Relaxed structures: GaAs0.9375Sb0.0625/In0.5Al0.4375Ga0.0625P on Al0.0625Ga0.9375As(001)

Each layer is strained to the substrate's lattice, and an alloy is one quasirandom cell.

Bulk GaAs0.9375Sb0.0625, strained in its (001) plane (GaAs0.9375Sb0.0625), relaxed in r2SCAN+rVV10:
{"group": "P-4m2", "cell": {"a": 7.993, "c": 11.408}, "sites": [["As", "1a", 0, 0, 0], ["As", "1b", 0.5, 0.5, 0], ["As", "1c", 0.5, 0.5, 0.5], ["As", "2g", 0, 0.5, 0.0001], ["As", "2g", 0, 0.5, 0.5003], ["As", "8l", 0.252, 0.2521, 0.2477], ["Ga", "4j", 0, 0.25, 0.1248], ["Ga", "4j", 0, 0.2609, 0.6319], ["Ga", "4k", 0.2504, 0.5, 0.3752], ["Ga", "4k", 0.2518, 0.5, 0.8771], ["Sb", "1d", 0, 0, 0.5]]}

Bulk In0.5Al0.4375Ga0.0625P, strained in its (001) plane (7 Al, 1 Ga, 8 In and 16 P atoms), relaxed in r2SCAN+rVV10:
32
Lattice="7.9931 0 0 0 7.9931 0 0 0 11.3561" pbc="T T T"
Al 0.03 4.029 0.649
Al 3.967 4.027 0.656
In 0.037 7.957 0.655
Al 3.967 7.961 0.663
P 5.995 3.998 1.898
P 5.889 0.002 2.01
P 2 4.112 2.01
P 2.114 7.887 2.125
In 2.035 2.036 3.495
In 5.958 2.037 3.495
Al 2.031 5.963 3.494
In 5.958 5.96 3.494
P 0.107 5.993 4.851
P 7.992 1.996 4.97
P 3.882 5.881 4.967
P 3.998 2.105 5.087
In 0.037 4.033 6.442
Al 3.964 4.031 6.442
In 0.038 7.952 6.443
In 3.961 7.955 6.443
P 5.89 4.107 7.811
P 2.112 3.999 7.924
P 5.996 7.885 7.925
P 1.999 0.001 8.04
Al 2.031 2.031 9.286
In 5.959 2.033 9.282
Al 2.026 5.965 9.278
Ga 5.958 5.96 9.273
P 7.99 5.883 10.537
P 0.107 2.106 10.646
P 3.992 5.992 10.649
P 3.883 1.998 10.758

A superlattice of the two layers (11 Al, 23 As, 25 Ga, 12 In, 24 P and 1 Sb atoms), relaxed in r2SCAN:
96
Lattice="7.9931 0 0 0 7.9931 0 0 0 34.1481" pbc="T T T"
Ga 0.018 4.014 0.732
Ga 0.017 7.977 0.724
Ga 3.982 7.977 0.728
Ga 3.982 4.017 0.757
As 6 4.021 2.14
As 5.995 7.97 2.128
As 1.996 4.003 2.175
As 2 7.988 2.162
Ga 5.988 1.997 3.526
Ga 2.006 1.997 3.565
Ga 1.997 5.998 3.586
Ga 5.997 5.997 3.579
As 7.985 1.998 4.939
As 4.006 1.998 4.981
As 3.999 5.997 4.999
As 7.992 5.998 4.998
Ga 4 0.004 6.413
Ga 7.991 0.03 6.377
Ga 4 3.994 6.412
Ga 7.991 3.97 6.377
As 1.978 0.023 7.807
As 6.016 0.021 7.811
As 1.98 3.976 7.81
As 6.015 3.977 7.814
Ga 1.909 5.998 9.185
Ga 6.087 5.998 9.185
Ga 1.992 1.997 9.267
Ga 6.002 1.997 9.268
As 0 1.998 10.696
As 3.998 1.989 10.686
As -0.001 5.996 10.697
Sb 4 6.004 10.691
Ga 7.991 0.008 12.128
Ga 7.991 3.99 12.124
Ga 4 0.094 12.211
Ga 4 3.903 12.175
As 1.979 0.023 13.581
As 6.014 0.03 13.596
As 1.997 3.973 13.553
As 5.997 3.967 13.568
Ga 1.989 2.01 15.007
Ga 6.002 2.01 15.044
Ga 2.016 5.984 14.955
Ga 5.977 5.985 14.962
As 0.003 5.906 16.335
As 0.019 2.083 16.426
As 3.994 6 16.407
As 3.975 1.994 16.453
Al 3.981 4.016 17.846
Al 0.019 4.027 17.875
In 0.024 7.96 17.914
Al 3.979 7.975 17.868
P 5.988 4.005 19.125
P 2.01 4.096 19.209
P 2.128 7.897 19.34
P 5.874 7.992 19.255
In 2.038 2.037 20.723
In 5.952 2.041 20.727
Al 2.038 5.959 20.699
In 5.95 5.958 20.736
P 0.116 5.989 22.068
P 7.992 1.995 22.196
P 3.872 5.876 22.198
P 3.995 2.106 22.322
In 0.039 4.033 23.671
Al 3.961 4.03 23.676
In 0.04 7.948 23.67
In 3.959 7.952 23.673
P 5.889 4.105 25.039
P 2.112 3.997 25.157
P 5.995 7.883 25.157
P 1.999 0 25.274
Al 2.031 2.033 26.523
In 5.955 2.033 26.518
Al 2.028 5.962 26.511
Ga 5.954 5.955 26.506
P 7.991 5.872 27.762
P 0.108 2.114 27.878
P 3.988 5.989 27.888
P 3.879 2 28.002
Al 0.031 4.032 29.248
In 0.038 7.952 29.217
Al 3.964 4.029 29.264
Al 3.962 7.957 29.261
P 5.999 4.002 30.5
P 1.994 4.12 30.627
P 5.906 7.992 30.579
P 2.092 7.875 30.709
In 2.012 2.02 32.075
In 5.982 2.021 32.074
Al 2.012 5.978 32.118
In 5.978 5.976 32.085
P 0.088 5.993 33.524
P 0.001 2.002 33.602
P 3.997 2.014 33.63
P 3.905 5.98 33.551
